Relaxed structures: amorphous SiO2/HfO2 with an oxide layer of 50% Ac and 50% Sm

Each slab has the added oxide between SiO2 below and HfO2 above. Learned potentials melted, quenched and relaxed it. DFT then relaxed only its middle, for up to 12 steps.

A slab (Ac4Hf24O108Si24Sm4), relaxed in r2SCAN:
164
Lattice="10.5 0 0 0 10.5 0 0 0 29" pbc="T T F"
O 4.651 5.591 5.125
O 7.371 4.934 5.153
O 6.246 7.569 5.34
O 1.428 1.684 5.4
O 9.384 2.866 5.395
O 2.756 3.813 5.361
Si 6.162 5.963 5.642
O 9.777 0.232 5.665
O 4.251 1.66 5.827
Si 3.29 5.213 5.944
Si 10.389 1.69 5.969
Si 2.782 2.344 6.049
O 6.855 2.518 6.005
Si 8.045 3.649 5.981
O 2.093 6.323 5.956
O 6.211 10.37 5.966
O 8.3 8.687 6.113
O 0.492 8.458 6.303
Si 6.706 8.83 6.286
Si 5.757 1.38 6.44
Si 9.676 9.382 6.549
Si 1.117 7.121 6.995
O 6.214 5.723 7.248
O 8.59 4.231 7.421
O 3.717 4.89 7.474
O 10.267 6.33 7.481
O 10.495 1.789 7.6
O 2.528 2.356 7.668
O 6.161 8.542 7.783
O 5.701 1.542 8.053
O 9.468 9.701 8.119
Si 9.78 4.975 8.247
O 0.676 4.146 8.285
Si 5.046 5.304 8.28
O 2.06 7.514 8.266
Si 1.121 2.605 8.442
Si 5.278 8.199 9.08
O 5.416 4.047 9.203
O 4.864 6.611 9.243
O 3.889 9.043 9.215
Si 5.448 2.41 9.416
Si 2.356 8.512 9.486
O 9.198 5.455 9.618
O 1.089 9.507 9.595
Si 9.98 9.692 9.639
O 1.477 2.043 9.932
O 4.086 1.981 10.123
O 6.705 2.247 10.417
O 6.25 8.396 10.355
O 9.078 8.482 10.382
O 9.648 0.514 10.508
O 2.363 7.716 10.876
Si 2.726 1.676 10.973
Si 7.627 8.636 11.171
O 2.835 0.254 11.687
O 0.43 4.306 11.722
O 7.603 4.518 11.687
Sm 9.395 5.871 11.681
O 7.527 10.144 11.739
Si 7.132 2.967 11.825
O 2.907 5.368 11.844
Si 8.917 0.574 11.968
O 2.623 2.798 12.189
Si 2.416 6.901 12.236
Ac 5.587 5.739 12.272
O 8.364 2.045 12.36
Si 1.841 4.175 12.389
O 7.611 7.542 12.364
O 5.866 3.151 12.825
O 0.918 6.87 12.902
O 3.538 7.441 13.246
O 9.592 10.314 13.186
Sm 3.637 9.85 13.637
O 1.72 4.691 13.985
O 5.679 10.323 14.092
O 9.53 5.683 14.216
Si 0.608 5.908 14.304
Sm 7.731 9.548 14.272
O 5.804 5.944 14.553
O 3.149 1.088 14.84
Ac 5.653 2.152 15.117
O 7.98 0.971 15.513
O 1.155 6.721 15.56
Sm 7.72 5.962 15.752
Ac 3.645 6.083 15.794
O 0.199 0.811 16.028
O 7.257 3.8 16.125
O 8.326 8.356 16.062
O 3.503 8.498 16.123
Hf 2.025 1.941 16.188
O 0.74 3.48 16.217
O 3.693 3.356 16.258
Si 9.189 1.111 16.541
Ac 0.462 8.803 16.805
O 6.541 7.069 17.526
O 2.404 0.171 17.633
O 9.142 2.369 17.608
O 8.978 10.426 17.72
O 5.681 2.22 17.814
O 9.08 4.993 17.88
O 2.346 5.127 17.924
O 5.592 4.788 17.983
Hf 3.752 9.095 17.996
O 5.714 9.858 17.989
Hf 7.342 3.571 18.095
Hf 0.411 3.878 18.093
Hf 7.574 8.722 18.123
O 2.126 2.594 18.169
Hf 3.996 3.548 18.32
O 9.478 7.838 18.445
O 1.911 8.031 18.528
O 4.202 7.378 19.037
Hf 5.741 0.898 19.419
Hf 5.816 6.253 19.381
Hf 9.221 1.05 19.514
Hf 2.122 1.05 19.519
Hf 9.049 6.259 19.505
Hf 2.382 6.362 19.474
O 7.459 2.146 19.602
O 0.233 2.435 19.609
O 4.016 2.123 19.738
O 0.467 5.359 19.793
O 7.379 7.491 19.821
O 7.441 4.886 19.868
O 7.512 10.143 19.895
O 3.828 10.151 19.89
O 0.45 10.348 19.915
O 3.961 4.975 19.963
O 2.198 0.87 21.59
O 5.693 0.868 21.584
O 9.202 0.872 21.582
O 2.199 6.119 21.586
O 5.696 6.119 21.586
O 9.199 6.122 21.584
O 2.197 3.596 21.78
O 5.694 3.598 21.775
O 9.195 3.6 21.776
O 2.199 8.845 21.778
O 5.695 8.848 21.782
O 9.198 8.851 21.778
Hf 0.446 4.716 22.069
Hf 3.945 4.717 22.071
Hf 7.445 4.717 22.069
Hf 0.45 9.967 22.07
Hf 3.946 9.966 22.075
Hf 7.446 9.965 22.069
Hf 2.196 2.132 23.171
Hf 5.694 2.131 23.165
Hf 9.196 2.13 23.164
Hf 2.197 7.381 23.169
Hf 5.696 7.38 23.17
Hf 9.197 7.383 23.166
O 0.446 0.842 23.541
O 3.947 0.843 23.544
O 7.447 0.841 23.535
O 0.447 6.093 23.538
O 3.946 6.092 23.541
O 7.448 6.092 23.538
O 0.444 3.283 23.595
O 3.946 3.284 23.597
O 7.443 3.281 23.591
O 0.447 8.535 23.595
O 3.945 8.533 23.602
O 7.447 8.533 23.595

A slab (Ac4Hf24O108Si24Sm4), relaxed in r2SCAN:
164
Lattice="10.5 0 0 0 10.5 0 0 0 30" pbc="T T F"
O 0.847 8.879 5.271
O 0.932 1.259 5.487
O 0.265 6.257 5.598
O 2.784 7.264 5.614
Si 1.23 7.497 6.041
Si 0.783 10.255 6.122
O 1.045 3.868 6.192
O 5.348 8.243 6.223
O 8.918 4.305 6.26
O 4.71 5.647 6.351
Si 10.377 4.962 6.505
Si 4.135 7.156 6.47
Si 1.398 2.364 6.616
O 9.794 10.191 6.719
O 8.168 1.87 6.842
O 2.973 2.084 6.917
O 4.761 0.127 7.008
O 6.418 3.913 7.038
O 2.071 10.156 7.141
Si 7.937 3.423 7.215
O 7.31 9.97 7.223
Si 5.804 9.42 7.292
Si 8.584 0.428 7.466
Si 3.33 0.616 7.547
Si 5.347 4.935 7.667
O 1.03 7.616 7.671
O 0.608 2.029 7.997
O 3.703 7.353 8.029
O 10.328 5.417 8.067
O 4.253 4.157 8.576
O 5.888 6.121 8.689
O 8.192 3.64 8.789
Si 0.256 6.779 8.836
O 5.713 8.797 8.795
O 9.165 0.664 8.987
Si 4.938 7.411 9.086
O 3.46 0.611 9.154
Si 10.454 1.554 9.399
O 1.764 5.731 9.429
Si 2.955 4.584 9.709
O 2.294 3.012 9.801
O 10.04 7.557 10.011
Si 2.595 1.469 10.207
O 1.096 0.787 10.259
Si 8.726 3.775 10.295
O 10.019 2.779 10.386
O 4.28 7.428 10.521
O 9.26 5.26 10.648
O 3.348 4.727 11.257
Si 9.623 6.659 11.345
O 7.672 3.43 11.452
O 3.228 1.463 11.694
O 8.379 7.413 12.04
Si 4.24 7.926 12.045
O 4.291 9.545 12.107
O 0.45 6.411 12.252
Ac 1.583 3.771 12.572
O 5.608 7.336 12.672
O 2.868 7.461 12.746
Si 3.864 0.431 12.838
Si 7.909 3.9 13.024
Si 7.134 6.98 13.098
O 7.276 5.391 13.229
O 9.495 3.918 13.361
Si 1.43 7.133 13.425
O 7.745 0.479 13.473
O 5.171 1.108 13.47
O 2.737 0.222 13.931
O 6.951 2.99 13.94
O 0.615 8.321 14.048
Si 6.639 1.406 14.169
Sm 9.16 9.478 14.234
O 1.725 5.836 14.428
O 7.421 7.879 14.37
O 1.592 2.741 14.742
O 10.331 0.494 15.549
Hf 1.712 0.881 15.553
Sm 10.206 4.203 15.633
O 6.489 1.067 15.746
Ac 5.735 9.079 15.83
O 4.216 7.199 15.859
Hf 2.828 5.976 16.218
O 8.98 5.924 16.288
O 8.265 9.407 16.256
O 8.537 3.142 16.405
O 2.846 9.785 16.525
O 4.001 4.366 16.606
Sm 8.515 1.048 17.152
O 1.339 4.631 17.238
Ac 6.989 4.663 17.351
O 1.796 7.387 17.396
O 1.787 1.629 17.474
O 6.706 7.38 17.513
Sm 8.975 7.732 17.482
Si 2.544 8.797 17.746
Hf 2.819 3.374 17.896
O 6.211 9.993 18.353
O 7.214 2.462 18.746
O 3.903 8.516 18.706
O 9.631 9.913 18.803
O 9.796 2.182 18.932
O 4.331 2.264 18.936
O 1.714 9.51 18.966
O 3.152 5.15 19.076
O 8.775 5.851 19.057
Hf 5.903 8.074 19.169
Hf 0.809 0.925 19.343
Hf 5.999 1.092 19.455
Ac 0.722 5.605 19.681
O 1.807 2.918 19.751
O 5.945 6.045 19.755
O 7.5 8.128 20.308
Hf 8.655 2.555 20.566
Hf 4.071 5.902 20.607
O 7.59 0.687 20.655
O 2.334 7.236 20.719
Hf 3.016 9.069 20.683
Hf 8.959 9.496 20.654
O 2.26 0.547 20.798
Hf 3.398 2.257 20.765
Hf 7.893 5.917 20.794
O 7.366 4.065 20.89
O 4.805 0.697 21.078
O 10.138 0.708 21.124
O 9.982 4.156 21.146
O 9.935 7.7 21.1
O 4.781 7.924 21.07
O 4.455 4.053 21.21
O 3.55 2.422 22.775
O 8.797 2.42 22.771
O 3.545 5.914 22.777
O 8.794 5.914 22.778
O 3.548 9.413 22.778
O 8.796 9.411 22.776
O 0.822 2.417 22.971
O 6.073 2.415 22.967
O 0.82 5.915 22.98
O 6.071 5.914 22.974
O 0.822 9.413 22.974
O 6.072 9.414 22.971
Hf 4.96 0.665 23.26
Hf 10.21 0.665 23.258
Hf 4.956 4.164 23.259
Hf 10.207 4.165 23.264
Hf 4.957 7.662 23.261
Hf 10.207 7.664 23.267
Hf 2.294 2.416 24.359
Hf 7.544 2.416 24.355
Hf 2.293 5.913 24.363
Hf 7.542 5.913 24.362
Hf 2.293 9.413 24.362
Hf 7.542 9.413 24.359
O 3.587 0.667 24.73
O 8.836 0.667 24.725
O 3.585 4.164 24.733
O 8.836 4.164 24.735
O 3.584 7.664 24.732
O 8.834 7.665 24.737
O 1.147 0.666 24.785
O 6.397 0.667 24.785
O 1.145 4.163 24.791
O 6.395 4.163 24.784
O 1.144 7.667 24.794
O 6.394 7.665 24.787
